Relaxed structures: P-3m1 MgCl2(0001) on I-42d CuGaS2(110)

10 cells of MgCl2(0001) on 3 of CuGaS2(110), with [1-100] along [1-11]; the film is strained by +3.1% and +1.0% in the plane and −1.2% along its normal. The learned potential PET-MAD placed the film on the substrate, for up to three pairs of terminations. DFT then relaxed up to 6 Å on each side of the interface, with the rest of the substrate held and the rest of the film rigid, and the same atoms of each slab alone.

The interface (80 Cl, 36 Cu, 36 Ga, 40 Mg and 72 S atoms), relaxed in r2SCAN+rVV10:
264
Lattice="6.4373 0 0 0.2435 18.2918 0 0 0 57.6" pbc="T T F"
S 3.248 2.337 6.67
S 1.183 8.434 6.67
S 5.556 14.531 6.67
S 5.389 5.406 6.995
S 3.324 11.504 6.995
S 1.26 17.601 6.995
Ga 2.929 0.373 7.515
Cu 5.068 3.237 7.524
Ga 0.864 6.47 7.515
Cu 3.003 9.334 7.524
Ga 5.237 12.568 7.515
Cu 0.939 15.431 7.524
Cu 2.353 2.87 8.692
Cu 0.289 8.968 8.692
Cu 4.661 15.065 8.692
S 0.088 2.283 8.903
S 2.195 5.25 8.87
Ga 4.312 6.092 8.867
S 4.461 8.38 8.903
S 6.568 11.347 8.87
Ga 2.247 12.189 8.867
S 2.397 14.477 8.903
S 4.503 17.445 8.87
Ga 6.62 18.287 8.867
S 3.263 2.287 10.736
Ga 5.424 3.061 10.746
Cu 1.143 6.093 10.732
S 1.199 8.384 10.736
Ga 3.359 9.158 10.746
Cu 5.516 12.19 10.732
S 5.572 14.482 10.736
Ga 1.295 15.255 10.746
Cu 3.451 18.287 10.732
S 5.42 5.346 10.754
S 3.355 11.443 10.754
S 1.29 17.541 10.754
Cu 0 0 12.622
S 6.467 2.285 12.624
Ga 2.186 3.049 12.622
S 2.218 5.337 12.621
Cu 4.373 6.097 12.622
S 4.402 8.382 12.624
Ga 0.122 9.146 12.622
S 0.153 11.434 12.621
Cu 2.308 12.194 12.622
S 2.337 14.48 12.624
Ga 4.495 15.243 12.622
S 4.526 17.531 12.621
Ga 3.219 0 14.498
S 3.25 2.288 14.5
Cu 5.405 3.049 14.498
S 5.434 5.334 14.496
Ga 1.154 6.097 14.498
S 1.185 8.385 14.5
Cu 3.34 9.146 14.498
S 3.37 11.431 14.496
Ga 5.527 12.194 14.498
S 5.558 14.482 14.5
Cu 1.276 15.243 14.498
S 1.305 17.528 14.496
Ga 0 0 16.374
S 0.031 2.288 16.372
Cu 2.186 3.049 16.374
S 2.216 5.334 16.376
Ga 4.373 6.097 16.374
S 4.404 8.385 16.372
Cu 0.122 9.146 16.374
S 6.588 11.431 16.376
Ga 2.308 12.194 16.374
S 2.34 14.482 16.372
Cu 4.495 15.243 16.374
S 4.524 17.528 16.376
Cu 3.219 0 18.25
S 3.248 2.285 18.248
Ga 5.405 3.049 18.25
Cu 1.154 6.097 18.25
S 1.183 8.382 18.248
Ga 3.34 9.146 18.25
Cu 5.527 12.194 18.25
S 5.556 14.48 18.248
Ga 1.276 15.243 18.25
S 5.436 5.337 18.251
S 3.372 11.434 18.251
S 1.307 17.531 18.251
Cu 0 0 20.125
S 6.467 2.285 20.127
Ga 2.186 3.049 20.125
S 2.218 5.337 20.124
Cu 4.373 6.097 20.125
S 4.402 8.382 20.127
Ga 0.122 9.146 20.125
S 0.153 11.434 20.124
Cu 2.308 12.194 20.125
S 2.337 14.48 20.127
Ga 4.495 15.243 20.125
S 4.526 17.531 20.124
Ga 3.219 0 22.001
S 3.25 2.288 22.003
Cu 5.405 3.049 22.001
S 5.434 5.334 22
Ga 1.154 6.097 22.001
S 1.185 8.385 22.003
Cu 3.34 9.146 22.001
S 3.37 11.431 22
Ga 5.527 12.194 22.001
S 5.558 14.482 22.003
Cu 1.276 15.243 22.001
S 1.305 17.528 22
Ga 0.015 0.013 23.869
S 6.455 2.298 23.867
Cu 2.183 3.034 23.894
S 2.231 5.333 23.886
Ga 4.388 6.111 23.869
S 4.386 8.395 23.874
Cu 6.551 9.134 23.89
S 0.165 11.431 23.887
Ga 2.323 12.204 23.87
S 2.32 14.489 23.868
Cu 4.484 15.233 23.888
S 4.538 17.532 23.89
S 5.486 5.332 25.721
S 1.173 8.29 25.743
S 3.421 11.424 25.724
S 5.535 14.391 25.747
Ga 1.218 15.233 25.75
S 1.361 17.523 25.718
S 3.24 2.199 25.753
Ga 5.361 3.043 25.752
Ga 3.293 9.135 25.765
Cu 1.292 5.938 25.924
Cu 5.66 12.037 25.923
Cu 3.6 18.132 25.937
Cu 6.131 0.177 27.14
Ga 1.918 3.416 27.117
Cu 4.061 6.272 27.144
Ga 6.291 9.485 27.124
Cu 1.993 12.37 27.143
Ga 4.215 15.597 27.123
S 6.435 2.356 27.626
S 4.363 8.445 27.647
S 2.283 14.547 27.629
S 2.207 5.404 27.929
S 6.585 11.475 27.917
S 4.533 17.581 27.932
Cl 6.128 5.479 30.898
Cl 2.946 7.331 30.895
Cl 6.208 9.164 30.879
Cl 3.016 11.028 30.891
Cl 2.827 0.022 31.044
Cl 6.075 1.809 31.026
Cl 2.894 3.622 30.961
Cl 6.256 12.887 30.986
Cl 3.075 14.677 31.013
Cl 6.305 16.488 31.018
Mg 3.994 5.502 32.247
Mg 0.8 7.326 32.231
Mg 4.047 9.168 32.218
Mg 0.872 11.003 32.239
Mg 0.74 3.671 32.295
Mg 4.114 12.827 32.316
Mg 0.706 0.014 32.387
Mg 3.935 1.84 32.369
Mg 0.915 14.664 32.362
Mg 4.158 16.486 32.363
Cl 5.038 3.708 33.649
Cl 1.848 5.517 33.598
Cl 5.097 7.342 33.576
Cl 1.908 9.162 33.573
Cl 5.163 10.963 33.595
Cl 1.971 12.792 33.648
Cl 4.994 0.015 33.719
Cl 1.789 1.874 33.703
Cl 5.204 14.643 33.7
Cl 2.008 16.47 33.718
Cl 6.123 1.824 36.724
Cl 2.929 3.653 36.724
Cl 6.172 5.482 36.724
Cl 2.978 7.311 36.724
Cl 6.221 9.14 36.724
Cl 3.026 10.97 36.724
Cl 6.269 12.799 36.724
Cl 3.075 14.628 36.724
Cl 6.318 16.457 36.724
Cl 3.124 18.286 36.724
Mg 3.979 1.823 38.063
Mg 0.784 3.652 38.063
Mg 4.027 5.481 38.063
Mg 0.833 7.31 38.063
Mg 4.076 9.14 38.063
Mg 0.882 10.969 38.063
Mg 4.125 12.798 38.063
Mg 0.93 14.627 38.063
Mg 4.173 16.456 38.063
Mg 0.979 18.285 38.063
Cl 1.833 1.821 39.402
Cl 5.076 3.65 39.402
Cl 1.881 5.479 39.402
Cl 5.124 7.309 39.402
Cl 1.93 9.138 39.402
Cl 5.173 10.967 39.402
Cl 1.979 12.796 39.402
Cl 5.222 14.625 39.402
Cl 2.027 16.454 39.402
Cl 5.27 18.284 39.402
Cl 6.123 1.824 42.501
Cl 2.929 3.653 42.501
Cl 6.172 5.482 42.501
Cl 2.978 7.311 42.501
Cl 6.221 9.14 42.501
Cl 3.026 10.97 42.501
Cl 6.269 12.799 42.501
Cl 3.075 14.628 42.501
Cl 6.318 16.457 42.501
Cl 3.124 18.286 42.501
Mg 3.979 1.823 43.84
Mg 0.784 3.652 43.84
Mg 4.027 5.481 43.84
Mg 0.833 7.31 43.84
Mg 4.076 9.14 43.84
Mg 0.882 10.969 43.84
Mg 4.125 12.798 43.84
Mg 0.93 14.627 43.84
Mg 4.173 16.456 43.84
Mg 0.979 18.285 43.84
Cl 1.833 1.821 45.18
Cl 5.076 3.65 45.18
Cl 1.881 5.479 45.18
Cl 5.124 7.309 45.18
Cl 1.93 9.138 45.18
Cl 5.173 10.967 45.18
Cl 1.979 12.796 45.18
Cl 5.222 14.625 45.18
Cl 2.027 16.454 45.18
Cl 5.27 18.284 45.18
Cl 6.136 1.807 48.263
Cl 2.942 3.636 48.263
Cl 6.185 5.465 48.263
Cl 2.99 7.295 48.263
Cl 6.233 9.124 48.263
Cl 3.039 10.953 48.263
Cl 6.282 12.782 48.263
Cl 3.088 14.611 48.263
Cl 6.331 16.441 48.263
Cl 3.136 18.27 48.263
Mg 3.99 1.806 49.601
Mg 0.795 3.635 49.601
Mg 4.038 5.465 49.601
Mg 0.844 7.294 49.601
Mg 4.087 9.123 49.601
Mg 0.893 10.952 49.601
Mg 4.136 12.781 49.601
Mg 0.941 14.61 49.601
Mg 4.184 16.44 49.601
Mg 0.99 18.269 49.601
Cl 1.847 1.806 50.952
Cl 5.09 3.635 50.952
Cl 1.895 5.464 50.952
Cl 5.138 7.294 50.952
Cl 1.944 9.123 50.952
Cl 5.187 10.952 50.952
Cl 1.993 12.781 50.952
Cl 5.236 14.61 50.952
Cl 2.042 16.439 50.952
Cl 5.284 18.269 50.952

The strained slab of P-3m1 MgCl2(0001) alone (80 Cl and 40 Mg atoms), relaxed in r2SCAN+rVV10:
120
Lattice="6.4373 0 0 0.2435 18.2918 0 0 0 33.6" pbc="T T F"
Cl 2.865 0.007 6.804
Cl 6.108 1.837 6.804
Cl 2.914 3.666 6.804
Cl 6.157 5.495 6.804
Cl 2.962 7.324 6.804
Cl 6.205 9.153 6.804
Cl 3.011 10.983 6.804
Cl 6.254 12.812 6.804
Cl 3.06 14.641 6.804
Cl 6.303 16.47 6.804
Mg 0.719 0.008 8.154
Mg 3.962 1.838 8.154
Mg 0.768 3.667 8.154
Mg 4.011 5.496 8.154
Mg 0.817 7.325 8.154
Mg 4.059 9.154 8.154
Mg 0.865 10.983 8.154
Mg 4.108 12.813 8.154
Mg 0.914 14.642 8.154
Mg 4.157 16.471 8.154
Cl 5.013 0.007 9.489
Cl 1.818 1.836 9.489
Cl 5.061 3.665 9.489
Cl 1.867 5.494 9.489
Cl 5.11 7.323 9.489
Cl 1.916 9.152 9.489
Cl 5.159 10.982 9.489
Cl 1.964 12.811 9.489
Cl 5.207 14.64 9.489
Cl 2.013 16.469 9.489
Cl 6.128 1.82 12.567
Cl 2.933 3.649 12.567
Cl 6.176 5.479 12.567
Cl 2.982 7.308 12.567
Cl 6.225 9.137 12.567
Cl 3.031 10.966 12.567
Cl 6.274 12.795 12.567
Cl 3.079 14.624 12.567
Cl 6.322 16.454 12.567
Cl 3.128 18.283 12.567
Mg 3.983 1.819 13.906
Mg 0.788 3.648 13.906
Mg 4.032 5.478 13.906
Mg 0.837 7.307 13.906
Mg 4.08 9.136 13.906
Mg 0.886 10.965 13.906
Mg 4.129 12.794 13.906
Mg 0.935 14.623 13.906
Mg 4.178 16.453 13.906
Mg 0.983 18.282 13.906
Cl 1.837 1.817 15.246
Cl 5.08 3.647 15.246
Cl 1.886 5.476 15.246
Cl 5.129 7.305 15.246
Cl 1.934 9.134 15.246
Cl 5.177 10.963 15.246
Cl 1.983 12.793 15.246
Cl 5.226 14.622 15.246
Cl 2.032 16.451 15.246
Cl 5.275 18.28 15.246
Cl 6.128 1.82 18.344
Cl 2.933 3.649 18.344
Cl 6.176 5.479 18.344
Cl 2.982 7.308 18.344
Cl 6.225 9.137 18.344
Cl 3.031 10.966 18.344
Cl 6.274 12.795 18.344
Cl 3.079 14.624 18.344
Cl 6.322 16.454 18.344
Cl 3.128 18.283 18.344
Mg 3.983 1.819 19.683
Mg 0.788 3.648 19.683
Mg 4.032 5.478 19.683
Mg 0.837 7.307 19.683
Mg 4.08 9.136 19.683
Mg 0.886 10.965 19.683
Mg 4.129 12.794 19.683
Mg 0.935 14.623 19.683
Mg 4.178 16.453 19.683
Mg 0.983 18.282 19.683
Cl 1.837 1.817 21.023
Cl 5.08 3.647 21.023
Cl 1.886 5.476 21.023
Cl 5.129 7.305 21.023
Cl 1.934 9.134 21.023
Cl 5.177 10.963 21.023
Cl 1.983 12.793 21.023
Cl 5.226 14.622 21.023
Cl 2.032 16.451 21.023
Cl 5.275 18.28 21.023
Cl 6.14 1.804 24.107
Cl 2.946 3.633 24.107
Cl 6.189 5.462 24.107
Cl 2.994 7.291 24.107
Cl 6.237 9.12 24.107
Cl 3.043 10.949 24.107
Cl 6.286 12.778 24.107
Cl 3.092 14.608 24.107
Cl 6.335 16.437 24.107
Cl 3.141 18.266 24.107
Mg 3.994 1.803 25.444
Mg 0.799 3.632 25.444
Mg 4.042 5.461 25.444
Mg 0.848 7.29 25.444
Mg 4.091 9.119 25.444
Mg 0.897 10.949 25.444
Mg 4.14 12.778 25.444
Mg 0.946 14.607 25.444
Mg 4.189 16.436 25.444
Mg 0.994 18.265 25.444
Cl 1.851 1.802 26.796
Cl 5.094 3.632 26.796
Cl 1.9 5.461 26.796
Cl 5.143 7.29 26.796
Cl 1.948 9.119 26.796
Cl 5.191 10.948 26.796
Cl 1.997 12.777 26.796
Cl 5.24 14.607 26.796
Cl 2.046 16.436 26.796
Cl 5.289 18.265 26.796
